Relaxed point defects in ZnMg4O5 (I4/m)

Each is one defect in a periodic cell, named by the atoms that it adds and removes. Nearby atoms may have rearranged, and its site needn't be the most stable one. Unless it was free, the lattice is the bulk crystal's, which may come from another functional.

N in place of one O atom (Mg40NO49Zn10, charge +1, atomic moments summing to 1.5 μB), relaxed in HSE06:
100
Lattice="6.6708 6.6708 4.215 -6.6708 0 8.43 10.0062 -3.3354 2.1075" pbc="T T T"
Mg 7.361 -2.002 2.116
Mg 4.685 -0.679 2.109
N 0.002 0 2.106
O 6.686 -0.005 2.121
Mg 2.092 0.756 2.103
O 4.042 1.309 2.108
O 7.411 -2.063 4.213
Mg 2.649 -1.335 4.204
Mg 9.338 -1.233 4.211
O 4.642 -0.687 4.207
O 11.332 -0.652 4.213
Zn 6.667 0.004 4.214
O 2.012 0.682 4.198
O 8.708 0.698 4.214
Mg 4.028 1.337 4.219
Mg 10.698 1.357 4.212
O 5.993 2.031 4.216
Mg 1.344 2.667 4.214
Mg 8.009 2.65 4.208
O 3.338 3.335 4.214
O 10.002 3.348 4.226
Mg 5.331 4.003 4.213
O 7.342 4.66 4.227
Zn 0 -0.003 4.294
O 5.371 -2.659 6.309
Mg 7.357 -2.006 6.312
O 2.649 -1.309 6.311
O 9.34 -1.326 6.308
Mg -2.006 -0.686 6.333
Mg 4.671 -0.69 6.319
O 0.001 -0.004 6.326
O 6.679 -0.014 6.309
Mg 2.005 0.675 6.33
Mg 8.671 0.684 6.327
O -2.644 1.298 6.317
O 4.015 1.287 6.317
O 10.688 1.303 6.318
Mg -0.675 2.003 6.331
Mg 5.983 1.976 6.323
Mg 12.652 1.997 6.315
O 1.305 2.644 6.318
O 7.973 2.637 6.322
O 14.668 2.651 6.337
Zn 3.325 3.306 6.324
Zn 10.014 3.33 6.321
O 5.348 3.985 6.322
O 12.039 4.022 6.328
Mg 7.342 4.568 6.324
O 9.27 5.398 6.322
Mg 4.584 5.913 6.324
Mg 5.345 -2.652 8.416
O 0.691 -2.028 8.438
Mg 2.659 -1.329 8.418
O -2.031 -0.678 8.44
O 4.643 -0.687 8.428
Zn 0.007 -0.002 8.445
Zn 6.674 -0.005 8.426
O -4.656 0.686 8.44
O 2.033 0.68 8.434
O 8.706 0.677 8.425
Mg -2.638 1.34 8.421
Mg 4.018 1.332 8.429
Mg 10.683 1.332 8.425
O -0.675 2.026 8.432
O 5.99 2.025 8.428
O 12.64 2.025 8.426
Mg 8.005 2.644 8.434
Mg 1.336 2.656 8.427
O 3.332 3.335 8.429
O 9.995 3.339 8.414
Mg 5.328 4 8.432
Mg 11.995 4.013 8.426
O 0.678 4.643 8.425
O 7.339 4.656 8.418
Mg 2.643 5.328 8.436
O 4.659 5.985 8.417
O 2.671 -1.321 10.546
Mg 4.683 -0.666 10.533
O 6.678 -0.002 10.535
Mg 2.005 0.691 10.53
Mg 8.674 0.678 10.536
O 4.02 1.308 10.536
Mg -0.671 2.004 10.539
Mg 5.993 2.002 10.535
O 1.306 2.657 10.539
O 7.977 2.654 10.531
Zn 3.336 3.338 10.539
Zn 10.004 3.335 10.52
O -1.302 4.026 10.539
O 5.367 4.021 10.537
Mg 0.679 4.665 10.526
Mg 7.351 4.663 10.546
O 2.648 5.37 10.54
Zn 6.686 0.028 12.641
O 5.995 2.047 12.648
Mg 8.005 2.659 12.635
O 10.009 3.337 12.638
Mg 5.339 4.024 12.646
Mg 2.654 5.34 12.652
Zn 10.01 3.338 14.671

N in place of one O atom (Mg40NO49Zn10, atomic moments summing to 0.7 μB), loosely relaxed in HSE06:
100
Lattice="6.6708 6.6708 4.215 -6.6708 0 8.43 10.0062 -3.3354 2.1075" pbc="T T T"
Zn 0.017 -0.005 0.039
Mg 7.362 -2.005 2.113
Mg 4.676 -0.675 2.106
N 0.002 0.001 2.106
O 6.677 -0.004 2.114
Mg 2.06 0.741 2.093
O 4.043 1.313 2.105
O 7.4 -2.053 4.216
Mg 2.647 -1.33 4.208
Mg 9.35 -1.262 4.223
O 4.647 -0.692 4.209
O 11.337 -0.646 4.213
Zn -0.014 0.004 4.174
Zn 6.673 0.001 4.213
O 2.043 0.694 4.209
O 8.703 0.701 4.214
Mg 4.02 1.334 4.216
Mg 10.693 1.352 4.213
O 5.987 2.022 4.213
Mg 1.337 2.665 4.218
Mg 8.007 2.654 4.207
O 3.337 3.336 4.214
O 10.009 3.343 4.221
Mg 5.337 4.006 4.21
O 7.359 4.613 4.203
O 5.363 -2.652 6.318
Mg 7.359 -2.009 6.321
O 2.65 -1.311 6.318
O 9.321 -1.277 6.332
Mg -2.001 -0.68 6.318
Mg 4.668 -0.686 6.321
O 0.001 -0.001 6.305
O 6.671 -0.008 6.314
Mg 1.999 0.672 6.314
Mg 8.673 0.682 6.329
O -2.645 1.307 6.317
O 4.02 1.292 6.32
O 10.693 1.314 6.322
Mg -0.675 2 6.315
Mg 5.987 1.983 6.323
Mg 12.66 2.002 6.319
O 7.977 2.635 6.321
O 14.637 2.641 6.326
O 1.306 2.65 6.322
Zn 3.327 3.315 6.323
Zn 10.007 3.335 6.322
O 5.344 3.981 6.322
O 12.033 4.028 6.327
Mg 7.33 4.598 6.312
O 9.281 5.389 6.32
Mg 4.614 5.93 6.334
Mg 5.339 -2.657 8.432
O 0.689 -2.026 8.432
Mg 2.662 -1.336 8.434
O -2.024 -0.684 8.432
O 4.644 -0.685 8.426
Zn 0.006 -0.002 8.425
Zn 6.674 -0.005 8.429
O -4.611 0.704 8.417
O 2.027 0.683 8.424
O 8.7 0.687 8.434
Mg -2.643 1.337 8.419
Mg 4.013 1.329 8.427
Mg 10.678 1.334 8.429
O -0.678 2.027 8.426
O 5.986 2.02 8.43
O 12.638 2.022 8.43
Mg 1.334 2.655 8.427
Mg 8.004 2.652 8.434
O 3.33 3.328 8.429
O 10.003 3.339 8.421
Mg 5.332 4.004 8.435
Mg 12.005 4.01 8.43
O 0.681 4.643 8.431
O 7.354 4.624 8.428
Mg 2.646 5.331 8.438
O 4.614 5.966 8.44
O 2.655 -1.289 10.537
Mg 4.677 -0.67 10.53
O 6.679 0.005 10.535
Mg 2.006 0.682 10.531
Mg 8.675 0.679 10.537
O 4.024 1.313 10.534
Mg -0.669 2.002 10.535
Mg 5.997 2.005 10.538
O 1.31 2.646 10.531
O 7.982 2.652 10.541
Zn 3.336 3.338 10.536
Zn 10.004 3.336 10.54
O -1.303 4.021 10.536
O 5.365 4.019 10.539
Mg 0.679 4.669 10.542
Mg 7.348 4.671 10.531
O 2.648 5.362 10.541
Zn 6.684 0.02 12.643
O 5.99 2.043 12.645
Mg 5.342 4.02 12.644
Mg 2.651 5.345 12.644
Mg 8.011 2.662 12.651
O 10.008 3.335 12.66

N in place of one O atom (Mg40NO49Zn10, charge -1), relaxed in HSE06:
100
Lattice="6.6708 6.6708 4.215 -6.6708 0 8.43 10.0062 -3.3354 2.1075" pbc="T T T"
Zn 0.002 0.001 0.116
Mg 7.357 -2.005 2.109
Mg 4.674 -0.681 2.105
N 0.001 0 2.108
Mg 1.977 0.667 2.106
O 4.026 1.302 2.102
Zn 3.335 3.334 2.108
Zn 0 0 4.099
O 7.318 -2.004 4.216
Mg 9.34 -1.358 4.213
Mg 2.654 -1.332 4.211
O 4.64 -0.687 4.218
O 11.338 -0.645 4.212
Zn 6.673 -0.005 4.213
O 2.071 0.698 4.237
O 8.703 0.69 4.213
Mg 4.016 1.332 4.214
Mg 10.689 1.334 4.21
O 5.984 2.017 4.21
Mg 1.334 2.654 4.209
Mg 8.005 2.652 4.212
O 3.338 3.336 4.214
Mg 5.342 4.017 4.218
O 7.369 4.596 4.193
O 5.357 -2.649 6.331
Mg 7.355 -2.003 6.32
O 2.655 -1.312 6.327
O 9.311 -1.261 6.341
Mg -1.994 -0.677 6.308
Mg 4.669 -0.679 6.324
O 0.004 0.001 6.292
O 6.667 0.005 6.328
Mg 2 0.675 6.309
Mg 8.675 0.683 6.323
O -2.645 1.309 6.316
O 4.026 1.298 6.329
O 10.697 1.318 6.324
Mg -0.673 1.998 6.304
Mg 5.993 1.999 6.323
Mg 12.665 2.003 6.32
O 7.978 2.645 6.322
O 14.611 2.636 6.297
O 1.311 2.658 6.322
Zn 3.341 3.336 6.319
Zn 10.008 3.341 6.321
O 5.345 3.978 6.323
O 12.041 4.022 6.317
Mg 7.342 4.694 6.323
O 9.364 5.34 6.318
Mg 4.696 6.002 6.322
Mg 5.333 -2.661 8.442
O 0.683 -2.026 8.421
Mg 2.659 -1.342 8.438
O -2.018 -0.688 8.418
O 4.642 -0.683 8.43
Zn 0.006 -0.003 8.415
Zn 6.674 -0.005 8.43
O -4.597 0.697 8.405
O 2.026 0.688 8.416
O 8.705 0.693 8.438
Mg -2.651 1.332 8.424
Mg 4.014 1.332 8.427
Mg 10.688 1.337 8.43
O -0.682 2.028 8.419
O 5.988 2.023 8.434
O 12.655 2.032 8.432
Mg 1.335 2.655 8.425
Mg 8.011 2.656 8.432
O 3.331 3.328 8.433
O 10.016 3.332 8.438
Mg 5.342 4.019 8.425
Mg 12.008 4.016 8.431
O 0.687 4.639 8.436
Mg 2.655 5.336 8.433
O 7.373 4.598 8.454
O 4.601 5.972 8.452
O 2.637 -1.265 10.51
Mg 4.668 -0.685 10.54
O -0.006 0.002 10.527
O 6.679 0.004 10.532
Mg 1.999 0.678 10.532
Mg 8.676 0.678 10.538
O 4.022 1.31 10.529
Mg -0.678 1.997 10.533
Mg 5.995 2.001 10.537
O 1.305 2.639 10.526
O 7.983 2.645 10.549
Zn 3.336 3.337 10.535
O -1.306 4.012 10.534
O 5.368 4.016 10.535
Mg 7.35 4.675 10.526
O 2.649 5.359 10.54
Zn 10.005 3.336 10.551
Mg 0.677 4.671 10.552
O 5.986 2.036 12.636
O 3.343 3.329 12.636
Mg 5.34 4.013 12.641
Mg 2.654 5.337 12.644
Mg 8.011 2.659 12.656
O 10.007 3.331 12.671
